Relaxed structures: Cmmm Ta5B6(111) on Pnma SnS(100)

2 cells of Ta5B6(111) on 6 of SnS(100), with [10-1] along [021]; the film is strained by +5.0% and −2.8% in the plane and −0.4% along its normal. The learned potential PET-MAD placed the film on the substrate, for up to three pairs of terminations. DFT then relaxed up to 6 Å on each side of the interface, with the rest of the substrate held and the rest of the film rigid, and the same atoms of each slab alone.

The interface (72 B, 48 S, 48 Sn and 60 Ta atoms), relaxed in r2SCAN+rVV10:
228
Lattice="7.9245 4.4259 0 -7.9245 8.8518 0 0 0 48" pbc="T T F"
Sn -0.995 3.968 6.801
Sn 2.967 3.968 6.801
Sn 6.929 3.968 6.801
Sn -4.958 8.394 6.801
Sn -0.995 8.394 6.801
Sn 2.967 8.394 6.801
S 0.986 2.235 7.165
S -2.977 6.661 7.165
S 0.986 6.661 7.165
S 4.948 6.661 7.165
S -2.977 11.087 7.165
S 0.986 11.087 7.165
S -0.997 4.435 9.366
S 2.965 4.435 9.366
S 6.927 4.435 9.366
S -4.96 8.861 9.366
S -0.998 8.861 9.366
S 2.965 8.861 9.366
Sn 0.98 1.739 9.714
Sn -2.982 6.165 9.714
Sn 0.98 6.165 9.714
Sn 4.943 6.165 9.714
Sn -2.982 10.591 9.714
Sn 0.98 10.591 9.714
Sn -0.991 2.769 12.412
Sn 2.972 2.769 12.412
Sn -4.953 7.195 12.412
Sn -0.991 7.195 12.412
Sn 2.972 7.195 12.412
Sn -0.991 11.621 12.412
S -2.972 4.495 12.758
S 0.991 4.495 12.758
S 4.953 4.495 12.758
S -6.934 8.921 12.758
S -2.972 8.921 12.758
S 0.991 8.921 12.758
S -0.991 2.282 15.002
S 2.972 2.282 15.002
S -4.953 6.708 15.002
S -0.991 6.708 15.002
S 2.972 6.708 15.002
S -0.991 11.134 15.002
Sn 0.991 0.557 15.349
Sn -2.972 4.982 15.349
Sn 0.991 4.982 15.349
Sn 4.953 4.982 15.349
Sn -2.972 9.408 15.349
Sn 0.991 9.408 15.349
Sn -0.991 3.869 17.994
Sn 2.972 3.869 17.994
Sn -4.953 8.295 17.994
Sn -0.991 8.295 17.994
Sn 2.972 8.295 17.994
Sn -0.991 12.721 17.994
S 0.991 2.144 18.34
S -2.972 6.569 18.34
S 0.991 6.569 18.34
S 4.953 6.569 18.34
S -2.972 10.995 18.34
S 0.991 10.995 18.34
S -0.991 4.356 20.584
S 2.972 4.356 20.584
S 6.934 4.356 20.584
S -4.953 8.782 20.584
S -0.991 8.782 20.584
S 2.972 8.782 20.584
Sn 0.991 1.656 20.93
Sn -2.972 6.082 20.93
Sn 0.991 6.082 20.93
Sn 4.953 6.082 20.93
Sn -2.972 10.508 20.93
Sn 0.991 10.508 20.93
Sn -1.006 7.494 23.201
Sn -0.957 11.961 23.206
Sn 2.858 7.392 23.419
Sn -4.886 7.505 23.514
S 0.994 9.102 23.526
Sn -1.056 2.898 23.706
S -3.043 4.544 23.736
S -2.908 9.139 23.726
Sn 3.139 2.81 23.79
S 1.081 4.509 23.915
S 5.051 4.547 23.935
S -6.924 9.087 23.997
S -1.019 6.612 25.935
Sn -3.545 5.902 26.001
Sn -0.135 9.364 26.316
S 2.235 7.75 26.415
S -1.123 3.213 26.457
Sn 0.896 4.777 26.482
S 2.652 2.595 26.592
Sn 0.594 1.115 26.739
Sn 4.165 5.801 26.959
Sn -3.334 8.717 27.097
S -6.42 7.31 27.168
S -1.928 11.657 27.581
Ta 2.799 9.314 28.374
B -3.406 6.61 28.506
Ta -1.157 7.074 28.482
Ta -2.308 4.299 28.608
Ta 1.629 6.562 28.635
B 0.516 8.836 28.56
B -0.085 4.904 28.842
B 3.932 7.115 28.843
Ta -4.122 10.761 28.992
B 5.423 3.706 29.146
Ta -0.123 12.779 29.085
B 1.521 1.314 29.19
Ta -5.3 7.814 29.32
Ta -1.376 9.973 29.388
B -2.978 8.185 29.478
B 0.946 10.362 29.455
B 1.289 4.521 29.84
B 5.287 6.765 29.859
B 2.034 2.897 30.014
B 6.033 5.139 30.018
Ta -0.321 2.61 30.079
Ta 3.622 4.846 30.068
B 2.317 10.145 30.617
Ta -3.293 6.155 30.736
B -1.644 7.929 30.675
Ta 0.666 8.354 30.767
Ta -0.559 5.634 30.934
Ta 3.409 7.849 30.899
B -2.209 3.857 30.974
B 1.745 6.066 30.987
B 3.342 2.618 31.286
B 7.314 4.822 31.302
Ta -6.224 9.68 31.405
Ta -2.276 11.905 31.379
Ta -3.498 9.134 31.569
Ta 0.474 11.333 31.557
B -5.158 7.352 31.655
B -1.186 9.556 31.686
B -0.891 3.583 32.162
B 3.071 5.801 32.165
B -0.115 1.941 32.344
Ta 1.481 3.876 32.258
B 3.839 4.161 32.345
Ta 5.445 6.095 32.251
B -3.81 7.04 32.875
B 0.157 9.252 32.889
Ta -1.5 7.46 32.983
Ta 2.471 9.685 32.962
Ta -2.716 4.669 33.159
B -0.41 5.102 33.235
Ta 1.245 6.884 33.162
B 3.553 7.321 33.224
B 1.188 1.703 33.564
Ta 3.496 2.151 33.641
B 5.15 3.914 33.559
Ta 7.452 4.355 33.638
Ta -5.659 8.207 33.831
Ta -1.697 10.42 33.831
B -3.348 8.64 33.909
B 0.614 10.853 33.909
B 0.897 4.87 34.424
B 4.859 7.083 34.424
Ta -0.697 2.94 34.517
Ta 3.265 5.153 34.517
B 1.671 3.227 34.609
B 5.633 5.44 34.609
B -2.008 8.308 35.124
B 1.954 10.521 35.124
Ta -3.659 6.528 35.201
Ta 0.303 8.741 35.201
Ta -0.926 5.951 35.392
Ta 3.036 8.164 35.392
B -2.585 4.184 35.462
B 1.378 6.397 35.462
B 2.987 2.967 35.82
B 6.949 5.18 35.82
Ta 1.329 1.201 35.889
Ta 5.292 3.414 35.889
B -5.507 7.684 36.149
Ta -3.863 9.475 36.08
B -1.545 9.897 36.149
Ta 0.099 11.688 36.08
B -1.276 3.923 36.649
B 2.686 6.136 36.649
Ta 1.092 4.208 36.746
Ta 5.054 6.421 36.746
B -0.496 2.288 36.833
B 3.466 4.501 36.833
B -4.162 7.386 37.38
B -0.2 9.599 37.38
Ta -1.854 7.826 37.463
Ta 2.108 10.039 37.463
Ta -3.095 5.018 37.657
B -0.796 5.458 37.708
Ta 0.867 7.231 37.657
B 3.167 7.671 37.708
B 0.825 2.035 38.059
Ta 3.137 2.476 38.137
B 4.787 4.247 38.059
Ta 7.099 4.689 38.137
Ta -6.011 8.564 38.283
Ta -2.049 10.777 38.283
B -3.693 8.991 38.406
B 0.269 11.204 38.406
Ta -1.076 3.27 38.923
B 0.531 5.185 38.865
Ta 2.886 5.483 38.923
B 4.493 7.398 38.865
B 1.321 3.559 39.061
B 5.284 5.772 39.061
Ta -4.02 6.927 39.679
B -2.341 8.687 39.741
Ta -0.058 9.14 39.679
B 1.621 10.9 39.741
Ta -1.278 6.252 39.852
Ta 2.684 8.465 39.852
B -3.02 4.65 40.207
B 0.942 6.863 40.207
Ta 0.99 1.554 40.325
Ta 4.953 3.767 40.325
B 2.66 3.294 40.469
B 6.622 5.508 40.469
Ta -4.195 9.833 40.507
Ta -0.233 12.046 40.507
B -5.879 8.16 40.567
B -1.917 10.373 40.567
Ta 0.736 4.525 41.049
Ta 4.698 6.738 41.049
B -1.604 4.186 41.063
B 2.359 6.399 41.063
B -0.845 2.681 41.219
B 3.118 4.894 41.219

The strained slab of Cmmm Ta5B6(111) alone (72 B and 60 Ta atoms), relaxed in r2SCAN+rVV10:
132
Lattice="7.9245 4.4259 0 -7.9245 8.8518 0 0 0 25.92" pbc="T T F"
B -3.436 6.55 6.571
Ta -1.142 7.104 6.65
B 0.527 8.763 6.571
Ta 2.82 9.317 6.65
B -0.096 4.922 6.822
B 3.866 7.135 6.822
Ta -2.348 4.382 6.858
Ta 1.615 6.595 6.858
B 1.554 1.23 7.237
B 5.516 3.443 7.237
Ta -4.048 10.591 7.312
Ta -0.086 12.804 7.312
B -3.019 8.253 7.354
B 0.943 10.466 7.354
Ta -5.299 7.785 7.505
Ta -1.337 9.998 7.505
B 1.295 4.455 7.768
B 5.257 6.668 7.768
B 2.034 2.839 8.04
B 5.997 5.052 8.04
Ta -0.323 2.559 8.132
Ta 3.639 4.772 8.132
B -1.638 7.923 8.754
B 2.324 10.136 8.754
Ta -3.287 6.154 8.867
Ta 0.675 8.367 8.867
Ta -0.547 5.604 9.031
Ta 3.415 7.817 9.031
B -2.207 3.826 9.088
B 1.755 6.039 9.088
B 3.336 2.591 9.406
B 7.299 4.804 9.406
Ta -6.227 9.666 9.524
Ta -2.265 11.879 9.524
Ta -3.484 9.109 9.68
Ta 0.479 11.322 9.68
B -5.143 7.329 9.786
B -1.181 9.542 9.786
B -0.886 3.554 10.255
B 3.076 5.767 10.255
B -0.119 1.923 10.438
Ta 1.484 3.852 10.356
B 3.843 4.136 10.438
Ta 5.446 6.065 10.356
B -3.798 7.017 10.999
B 0.164 9.23 10.999
Ta -1.481 7.44 11.08
Ta 2.481 9.653 11.08
Ta -2.707 4.645 11.271
B -0.403 5.084 11.336
Ta 1.256 6.858 11.271
B 3.559 7.297 11.336
B 1.187 1.678 11.675
B 5.149 3.891 11.675
Ta 3.497 2.119 11.751
Ta 7.459 4.332 11.751
Ta -5.652 8.185 11.94
Ta -1.69 10.398 11.94
B -3.342 8.618 12.019
B 0.62 10.831 12.019
B 0.904 4.848 12.533
B 4.866 7.061 12.533
Ta -0.691 2.918 12.626
Ta 3.272 5.131 12.626
B 1.678 3.205 12.718
B 5.64 5.418 12.718
B -2.002 8.286 13.233
B 1.961 10.499 13.233
Ta -3.653 6.506 13.31
Ta 0.309 8.719 13.31
Ta -0.919 5.929 13.501
Ta 3.043 8.142 13.501
B -2.578 4.162 13.571
B 1.384 6.375 13.571
B 2.994 2.945 13.929
B 6.956 5.158 13.929
Ta 1.336 1.179 13.998
Ta 5.298 3.392 13.998
Ta -3.857 9.453 14.189
Ta 0.106 11.666 14.189
B -5.5 7.662 14.258
B -1.538 9.875 14.258
B -1.27 3.901 14.758
B 2.693 6.114 14.758
B -0.489 2.266 14.942
Ta 1.099 4.186 14.855
B 3.473 4.479 14.942
Ta 5.061 6.399 14.855
B -4.155 7.364 15.489
B -0.193 9.577 15.489
Ta -1.847 7.804 15.572
Ta 2.115 10.017 15.572
Ta -3.088 4.996 15.766
B -0.789 5.436 15.817
Ta 0.874 7.209 15.766
B 3.173 7.649 15.817
B 0.831 2.013 16.168
Ta 3.144 2.454 16.246
B 4.794 4.226 16.168
Ta 7.106 4.667 16.246
Ta -6.004 8.542 16.392
Ta -2.042 10.755 16.392
B -3.687 8.969 16.515
B 0.276 11.182 16.515
Ta -1.07 3.248 17.032
B 0.537 5.163 16.975
Ta 2.893 5.461 17.032
B 4.5 7.376 16.975
B 1.328 3.537 17.17
B 5.29 5.75 17.17
Ta -4.013 6.905 17.788
B -2.335 8.665 17.85
Ta -0.051 9.118 17.788
B 1.628 10.878 17.85
Ta -1.272 6.23 17.961
Ta 2.691 8.443 17.961
B -3.013 4.628 18.317
B 0.949 6.841 18.317
Ta 0.997 1.532 18.434
Ta 4.959 3.745 18.434
B 2.667 3.272 18.578
B 6.629 5.486 18.578
Ta -4.188 9.811 18.616
Ta -0.226 12.024 18.616
B -5.872 8.138 18.677
B -1.91 10.351 18.677
B -1.597 4.164 19.172
Ta 0.742 4.503 19.158
B 2.365 6.377 19.172
Ta 4.705 6.716 19.158
B -0.838 2.659 19.328
B 3.124 4.872 19.328

The interface (72 B, 48 S, 48 Sn and 60 Ta atoms), relaxed in r2SCAN+rVV10:
228
Lattice="7.9245 4.4259 0 -7.9245 8.8518 0 0 0 48" pbc="T T F"
Sn -0.995 3.968 6.843
Sn 2.967 3.968 6.843
Sn 6.929 3.968 6.843
Sn -4.958 8.394 6.843
Sn -0.995 8.394 6.843
Sn 2.967 8.394 6.843
S 0.986 2.235 7.206
S -2.977 6.661 7.206
S 0.986 6.661 7.206
S 4.948 6.661 7.206
S -2.977 11.087 7.206
S 0.986 11.087 7.206
S -0.997 4.435 9.407
S 2.965 4.435 9.407
S 6.927 4.435 9.407
S -4.96 8.861 9.407
S -0.998 8.861 9.407
S 2.965 8.861 9.407
Sn 0.98 1.739 9.755
Sn -2.982 6.165 9.755
Sn 0.98 6.165 9.755
Sn 4.943 6.165 9.755
Sn -2.982 10.591 9.755
Sn 0.98 10.591 9.755
Sn -0.991 2.769 12.453
Sn 2.972 2.769 12.453
Sn -4.953 7.195 12.453
Sn -0.991 7.195 12.453
Sn 2.972 7.195 12.453
Sn -0.991 11.621 12.453
S -2.972 4.495 12.8
S 0.991 4.495 12.8
S 4.953 4.495 12.8
S -6.934 8.921 12.8
S -2.972 8.921 12.8
S 0.991 8.921 12.8
S -0.991 2.282 15.044
S 2.972 2.282 15.044
S -4.953 6.708 15.044
S -0.991 6.708 15.044
S 2.972 6.708 15.044
S -0.991 11.134 15.044
Sn 0.991 0.557 15.39
Sn -2.972 4.982 15.39
Sn 0.991 4.982 15.39
Sn 4.953 4.982 15.39
Sn -2.972 9.408 15.39
Sn 0.991 9.408 15.39
Sn -0.991 3.869 18.035
Sn 2.972 3.869 18.035
Sn -4.953 8.295 18.035
Sn -0.991 8.295 18.035
Sn 2.972 8.295 18.035
Sn -0.991 12.721 18.035
S 0.991 2.144 18.381
S -2.972 6.569 18.381
S 0.991 6.569 18.381
S 4.953 6.569 18.381
S -2.972 10.995 18.381
S 0.991 10.995 18.381
S -0.991 4.356 20.625
S 2.972 4.356 20.625
S 6.934 4.356 20.625
S -4.953 8.782 20.625
S -0.991 8.782 20.625
S 2.972 8.782 20.625
Sn 0.991 1.656 20.972
Sn -2.972 6.082 20.972
Sn 0.991 6.082 20.972
Sn 4.953 6.082 20.972
Sn -2.972 10.508 20.972
Sn 0.991 10.508 20.972
Sn -1.115 7.443 23.231
Sn 3.079 7.332 23.282
Sn -5.019 7.583 23.397
Sn -0.906 3.04 23.503
Sn -0.949 11.961 23.497
Sn 3.112 3.069 23.609
S -3.004 4.618 23.682
S 1.021 8.953 23.745
S 1.04 4.69 23.784
S -2.947 9.046 23.826
S 5.026 4.726 23.945
S -6.966 9.19 23.975
S -5.013 7.064 26.016
Sn 1.362 9.484 26.187
S -0.914 11.086 26.173
Sn -2.864 5.185 26.505
Sn -3.524 10.568 26.502
S -1.05 3.148 26.599
Sn 1.267 4.291 26.819
S 3.012 7.615 26.794
S -0.946 7.534 26.993
Sn 7.503 4.855 27.096
S 1.991 1.923 27.697
Sn 4.526 4.55 27.67
B -2.317 7.732 28.267
Ta -0.582 9.7 28.444
Ta -4.643 7.41 28.469
B -3.039 9.317 28.493
B 1.723 10.007 28.487
B 0.971 11.54 28.637
Ta -1.539 3.854 29.009
Ta 2.412 6.159 28.952
B 0.65 4.477 29.132
B 4.702 6.577 29.09
B -2.707 6.211 29.222
Ta 3.586 8.824 29.187
Ta -0.362 6.686 29.283
B 1.258 8.484 29.336
B -0.392 11.863 29.599
Ta -6.615 9.205 29.674
B -4.284 9.539 29.662
Ta 2.526 3.178 29.832
Ta -2.655 11.369 29.778
B 0.205 2.774 30.004
B 4.186 4.968 30.04
Ta 6.508 5.38 29.978
B -4.001 6.443 30.508
Ta -2.423 8.363 30.638
B -0.053 8.673 30.55
B -4.798 8.091 30.741
B -0.835 10.304 30.737
Ta 1.537 10.604 30.719
B -1.104 3.058 31.224
B 2.851 5.257 31.209
Ta 0.559 4.843 31.334
Ta 4.512 7.041 31.325
Ta -2.188 5.381 31.487
Ta 1.774 7.595 31.477
B 3.442 9.363 31.544
B -0.528 7.147 31.571
B -6.12 8.382 31.899
B -2.145 10.569 31.919
Ta -4.447 10.128 31.971
Ta -0.486 12.35 31.986
Ta 0.741 1.884 32.156
B 2.401 3.635 32.231
Ta 4.694 4.078 32.166
B 6.362 5.856 32.266
B -1.85 7.4 32.775
B 2.118 9.608 32.779
Ta -4.224 7.114 32.883
Ta -0.251 9.315 32.889
B -2.63 9.035 32.967
B 1.336 11.254 32.989
B 1.068 3.959 33.472
B 5.022 6.18 33.466
Ta -1.248 3.528 33.562
Ta 2.714 5.742 33.561
Ta -0.026 6.316 33.744
Ta 3.933 8.532 33.733
B -2.329 5.861 33.808
B 1.633 8.074 33.808
Ta -6.243 8.845 34.236
B -3.938 9.291 34.167
Ta -2.281 11.058 34.236
B 0.024 11.504 34.167
Ta 2.912 2.784 34.427
Ta 6.874 4.997 34.427
B 0.601 2.351 34.506
B 4.563 4.564 34.506
B -3.645 6.121 35.02
B 0.318 8.334 35.02
Ta -2.05 8.05 35.113
Ta 1.912 10.263 35.113
B -4.419 7.764 35.205
B -0.456 9.976 35.205
B -0.739 2.682 35.72
B 3.223 4.896 35.72
Ta 0.912 4.463 35.797
Ta 4.874 6.675 35.797
Ta -1.822 5.039 35.988
Ta 2.141 7.252 35.988
B -0.163 6.806 36.058
B 3.799 9.019 36.058
B -5.728 7.999 36.402
B -1.766 10.212 36.402
Ta -4.07 9.775 36.468
Ta -0.108 11.988 36.468
Ta 1.116 1.514 36.654
B 2.764 3.303 36.737
Ta 5.078 3.727 36.654
B 6.726 5.516 36.737
B -1.476 7.06 37.281
B 2.486 9.273 37.281
Ta -3.841 6.769 37.384
Ta 0.121 8.982 37.384
B -2.247 8.688 37.46
B 1.715 10.901 37.46
Ta -0.891 3.172 38.048
B 1.42 3.603 37.962
Ta 3.071 5.385 38.048
B 5.382 5.816 37.962
Ta 0.33 5.948 38.207
Ta 4.292 8.161 38.207
B -1.984 5.523 38.322
B 1.978 7.736 38.322
B -3.57 8.947 38.647
B 0.392 11.16 38.647
Ta -5.872 8.522 38.692
Ta -1.91 10.734 38.692
Ta 3.277 2.42 38.861
Ta 7.239 4.633 38.861
B 0.96 1.993 38.979
B 4.922 4.206 38.979
Ta -1.684 7.712 39.569
Ta 2.279 9.925 39.569
B -3.281 5.752 39.666
B 0.681 7.965 39.666
B -4.034 7.384 39.911
B -0.072 9.597 39.911
Ta 1.263 4.077 40.246
Ta 5.225 6.29 40.246
B -0.413 2.313 40.325
B 3.549 4.526 40.325
Ta -1.45 4.654 40.416
Ta 2.512 6.867 40.416
B 0.197 6.367 40.495
B 4.16 8.58 40.495
B -5.42 7.838 40.882
Ta -3.702 9.494 40.885
B -1.458 10.05 40.882
Ta 0.26 11.707 40.885
Ta 1.459 1.17 41.081
B 3.146 2.841 41.146
Ta 5.422 3.383 41.081
B 7.108 5.054 41.146

The strained slab of Cmmm Ta5B6(111) alone (72 B and 60 Ta atoms), relaxed in r2SCAN+rVV10:
132
Lattice="7.9245 4.4259 0 -7.9245 8.8518 0 0 0 25.92" pbc="T T F"
B -2.201 7.807 6.569
B 1.761 10.02 6.569
B -2.969 9.311 6.709
B 0.993 11.524 6.709
Ta -4.58 7.469 6.784
Ta -0.618 9.682 6.784
B 0.7 4.417 7.233
B -2.657 6.179 7.219
B 4.663 6.63 7.233
B 1.305 8.392 7.219
Ta -1.591 3.9 7.284
Ta 2.372 6.112 7.284
B -4.402 9.915 7.398
B -0.439 12.128 7.398
Ta -0.373 6.687 7.485
Ta 3.59 8.9 7.485
Ta -6.572 9.167 7.915
Ta -2.61 11.38 7.915
B 0.272 2.74 8.022
B 4.235 4.953 8.022
Ta 2.552 3.189 8.119
Ta 6.514 5.402 8.119
B -4.005 6.459 8.743
B -0.043 8.672 8.743
Ta -2.437 8.371 8.89
Ta 1.525 10.584 8.89
B -4.803 8.05 8.953
B -0.841 10.263 8.953
B -1.091 3.043 9.387
B 2.872 5.256 9.387
Ta 0.551 4.835 9.512
Ta 4.513 7.047 9.511
Ta -2.191 5.369 9.656
Ta 1.771 7.582 9.656
B -0.544 7.148 9.755
B 3.419 9.361 9.755
B -6.126 8.37 10.083
Ta -4.447 10.13 10.142
B -2.164 10.583 10.083
Ta -0.485 12.343 10.142
Ta 0.736 1.875 10.323
Ta 4.699 4.088 10.323
B 2.402 3.652 10.416
B 6.364 5.865 10.416
B -1.851 7.398 10.973
B 2.112 9.611 10.973
Ta -4.233 7.102 11.067
Ta -0.271 9.315 11.067
B -2.638 9.039 11.167
B 1.324 11.252 11.167
B 1.064 3.959 11.647
B 5.026 6.172 11.647
Ta -1.25 3.53 11.729
Ta 2.712 5.743 11.729
Ta -0.029 6.316 11.919
Ta 3.933 8.529 11.919
B -2.334 5.863 11.984
B 1.628 8.076 11.984
B -3.943 9.293 12.343
B 0.019 11.506 12.343
Ta -6.248 8.846 12.411
Ta -2.286 11.059 12.411
Ta 2.907 2.785 12.602
Ta 6.869 4.998 12.602
B 0.596 2.352 12.681
B 4.558 4.565 12.681
B -3.65 6.122 13.196
B 0.312 8.335 13.196
Ta -2.055 8.052 13.289
Ta 1.907 10.265 13.289
B -4.424 7.765 13.38
B -0.462 9.978 13.38
B -0.744 2.684 13.896
B 3.218 4.897 13.896
Ta 0.907 4.464 13.973
Ta 4.869 6.677 13.973
Ta -1.827 5.041 14.164
B -0.168 6.808 14.233
Ta 2.135 7.254 14.164
B 3.794 9.021 14.233
B -5.733 8.001 14.578
Ta -4.075 9.777 14.643
B -1.771 10.214 14.578
Ta -0.113 11.99 14.643
Ta 1.111 1.515 14.829
Ta 5.073 3.728 14.829
B 2.759 3.305 14.912
B 6.721 5.518 14.912
B -1.482 7.062 15.457
B 2.481 9.275 15.457
Ta -3.846 6.771 15.56
B -2.252 8.689 15.636
Ta 0.116 8.984 15.56
B 1.71 10.902 15.636
B 1.415 3.604 16.138
B 5.377 5.817 16.138
Ta -0.896 3.173 16.224
Ta 3.066 5.386 16.224
Ta 0.325 5.95 16.383
Ta 4.287 8.162 16.383
B -1.99 5.525 16.498
B 1.972 7.737 16.498
B -3.575 8.948 16.822
B 0.387 11.161 16.822
Ta -5.877 8.523 16.868
Ta -1.915 10.736 16.868
Ta 3.271 2.421 17.036
Ta 7.234 4.635 17.036
B 0.955 1.994 17.155
B 4.917 4.207 17.155
Ta -1.689 7.714 17.745
Ta 2.274 9.927 17.745
B -3.286 5.753 17.842
B 0.676 7.966 17.842
B -4.04 7.385 18.087
B -0.077 9.598 18.087
Ta 1.257 4.079 18.422
Ta 5.22 6.291 18.422
B -0.418 2.314 18.501
B 3.544 4.527 18.501
Ta -1.455 4.655 18.592
Ta 2.507 6.868 18.592
B 0.192 6.369 18.67
B 4.154 8.582 18.67
B -5.425 7.839 19.058
Ta -3.707 9.496 19.061
B -1.463 10.052 19.058
Ta 0.255 11.709 19.061
Ta 1.454 1.171 19.256
B 3.141 2.842 19.322
Ta 5.417 3.384 19.256
B 7.103 5.055 19.322

The interface (72 B, 48 S, 48 Sn and 60 Ta atoms), relaxed in r2SCAN+rVV10:
228
Lattice="7.9245 4.4259 0 -7.9245 8.8518 0 0 0 48" pbc="T T F"
Sn -0.995 3.968 6.719
Sn 2.967 3.968 6.719
Sn 6.929 3.968 6.719
Sn -4.958 8.394 6.719
Sn -0.995 8.394 6.719
Sn 2.967 8.394 6.719
S 0.986 2.235 7.082
S -2.977 6.661 7.082
S 0.986 6.661 7.082
S 4.948 6.661 7.082
S -2.977 11.087 7.082
S 0.986 11.087 7.082
S -0.997 4.435 9.283
S 2.965 4.435 9.283
S 6.927 4.435 9.283
S -4.96 8.861 9.283
S -0.998 8.861 9.283
S 2.965 8.861 9.283
Sn 0.98 1.739 9.631
Sn -2.982 6.165 9.631
Sn 0.98 6.165 9.631
Sn 4.943 6.165 9.631
Sn -2.982 10.591 9.631
Sn 0.98 10.591 9.631
Sn -0.991 2.769 12.329
Sn 2.972 2.769 12.329
Sn -4.953 7.195 12.329
Sn -0.991 7.195 12.329
Sn 2.972 7.195 12.329
Sn -0.991 11.621 12.329
S -2.972 4.495 12.676
S 0.991 4.495 12.676
S 4.953 4.495 12.676
S -6.934 8.921 12.676
S -2.972 8.921 12.676
S 0.991 8.921 12.676
S -0.991 2.282 14.92
S 2.972 2.282 14.92
S -4.953 6.708 14.92
S -0.991 6.708 14.92
S 2.972 6.708 14.92
S -0.991 11.134 14.92
Sn 0.991 0.557 15.266
Sn -2.972 4.982 15.266
Sn 0.991 4.982 15.266
Sn 4.953 4.982 15.266
Sn -2.972 9.408 15.266
Sn 0.991 9.408 15.266
Sn -0.991 3.869 17.911
Sn 2.972 3.869 17.911
Sn -4.953 8.295 17.911
Sn -0.991 8.295 17.911
Sn 2.972 8.295 17.911
Sn -0.991 12.721 17.911
S 0.991 2.144 18.258
S -2.972 6.569 18.258
S 0.991 6.569 18.258
S 4.953 6.569 18.258
S -2.972 10.995 18.258
S 0.991 10.995 18.258
S -0.991 4.356 20.502
S 2.972 4.356 20.502
S 6.934 4.356 20.502
S -4.953 8.782 20.502
S -0.991 8.782 20.502
S 2.972 8.782 20.502
Sn 0.991 1.656 20.848
Sn -2.972 6.082 20.848
Sn 0.991 6.082 20.848
Sn 4.953 6.082 20.848
Sn -2.972 10.508 20.848
Sn 0.991 10.508 20.848
Sn -0.953 11.934 23.064
Sn -4.997 7.615 23.191
Sn -0.983 7.534 23.293
Sn 3.063 2.787 23.418
Sn 2.849 7.427 23.418
Sn -0.991 2.99 23.482
S -3.032 4.606 23.632
S 4.979 4.513 23.743
S -2.989 9.137 23.729
S 0.975 9.122 23.741
S 1.103 4.614 23.798
S -7.009 9.068 23.786
S 2.811 2.328 26.006
S -1.021 6.843 25.955
Sn -3.279 5.739 26.067
S -0.882 3.055 26.178
S 2.958 7.182 26.25
Sn 1.328 4.324 26.346
Sn 5.048 5.613 26.55
S -4.846 7.892 26.726
Sn 0.999 10.019 26.815
Sn -2.898 9.824 26.86
Sn -6.803 9.38 27.583
S 5.679 3.451 27.93
Ta -0.535 6.451 28.331
Ta 3.444 8.611 28.265
B 1.122 8.191 28.415
Ta -1.672 3.669 28.542
B -2.767 5.866 28.46
Ta 2.241 5.943 28.507
B 0.569 4.216 28.739
B 4.59 6.422 28.717
Ta -4.676 7.136 29.241
B -3.058 9.144 29.2
B 0.854 11.295 29.184
B -2.311 7.512 29.255
B 1.67 9.734 29.289
Ta -0.71 9.342 29.366
B 1.995 3.773 29.672
Ta 4.256 4.221 29.816
B 5.949 6.06 29.776
Ta 0.3 2.025 29.899
Ta -0.926 12.405 30.042
B -6.557 8.428 30.051
Ta -4.896 10.215 30.083
B -2.59 10.597 30.161
B 2.983 9.465 30.527
B -0.995 7.243 30.561
Ta 1.33 7.676 30.628
Ta -2.639 5.455 30.651
Ta 0.117 4.949 30.815
Ta 4.069 7.155 30.795
B -1.54 3.16 30.884
B 2.425 5.379 30.866
B -5.24 8.206 31.323
B -1.273 10.428 31.379
Ta -2.868 8.488 31.493
Ta 1.118 10.716 31.487
B -4.453 6.571 31.568
B -0.491 8.781 31.585
B 3.768 5.029 32.031
B -0.194 2.816 32.054
Ta 2.108 3.27 32.117
Ta 6.067 5.472 32.106
Ta -7.047 9.299 32.309
Ta -3.086 11.526 32.307
B -4.755 9.749 32.381
B -0.787 11.959 32.379
B -3.143 6.335 32.788
B 0.825 8.548 32.788
Ta -0.829 6.76 32.867
Ta 3.132 8.983 32.856
Ta -2.055 3.981 33.045
Ta 1.918 6.201 33.046
B 0.256 4.414 33.122
B 4.22 6.627 33.116
B -3.44 9.501 33.604
B 0.524 11.713 33.614
Ta -5.023 7.58 33.709
Ta -1.064 9.787 33.716
B -2.656 7.865 33.801
B 1.306 10.078 33.801
B 1.589 4.094 34.317
B 5.551 6.307 34.317
Ta -0.062 2.314 34.394
Ta 3.9 4.527 34.394
Ta 2.672 1.737 34.585
Ta 6.634 3.95 34.585
B -6.911 8.822 34.654
B -2.949 11.035 34.654
B -1.34 7.605 35.013
B 2.622 9.818 35.013
Ta -2.997 5.838 35.081
Ta 0.965 8.052 35.081
Ta -0.266 5.261 35.273
Ta 3.697 7.473 35.273
B -1.917 3.481 35.352
B 2.045 5.694 35.352
B -5.596 8.562 35.866
B -1.634 10.775 35.866
Ta -3.228 8.846 35.959
Ta 0.734 11.059 35.959
B -4.822 6.92 36.051
B -0.86 9.133 36.051
B -0.582 3.172 36.542
B 3.38 5.385 36.542
Ta 1.727 3.595 36.615
Ta 5.689 5.808 36.615
Ta 0.504 0.797 36.805
Ta 4.466 3.01 36.805
B -5.112 10.086 36.88
B -1.149 12.299 36.88
B -3.497 6.684 37.28
B 0.465 8.897 37.28
Ta -1.185 7.127 37.354
Ta 2.777 9.34 37.354
Ta -2.428 4.321 37.546
Ta 1.534 6.534 37.546
B -0.119 4.755 37.608
B 3.843 6.968 37.608
B -3.787 9.841 38.094
B 0.175 12.054 38.094
Ta -5.386 7.938 38.169
Ta -1.424 10.151 38.169
B -2.991 8.213 38.301
B 0.971 10.426 38.301
Ta -0.438 2.64 38.837
B 1.227 4.399 38.768
Ta 3.524 4.853 38.837
B 5.189 6.612 38.768
Ta 2.308 2.106 39.011
Ta 6.271 4.319 39.011
B -7.26 9.191 39.123
B -3.298 11.404 39.123
Ta -3.34 6.211 39.564
Ta 0.622 8.424 39.564
B -1.675 7.969 39.692
B 2.288 10.182 39.692
Ta -0.589 5.55 39.753
Ta 3.374 7.763 39.753
B -2.302 3.925 40.116
B 1.66 6.138 40.116
Ta -3.596 9.26 40.327
Ta 0.366 11.472 40.327
B -5.137 7.335 40.449
B -1.175 9.548 40.449
B -5.932 8.885 40.511
B -1.97 11.097 40.511
B -0.884 3.369 41.004
Ta 1.389 3.906 41.025
B 3.078 5.582 41.004
Ta 5.351 6.119 41.025
Ta 0.155 1.179 41.23
Ta 4.117 3.392 41.23
B 2.45 1.661 41.298
B 6.412 3.873 41.298
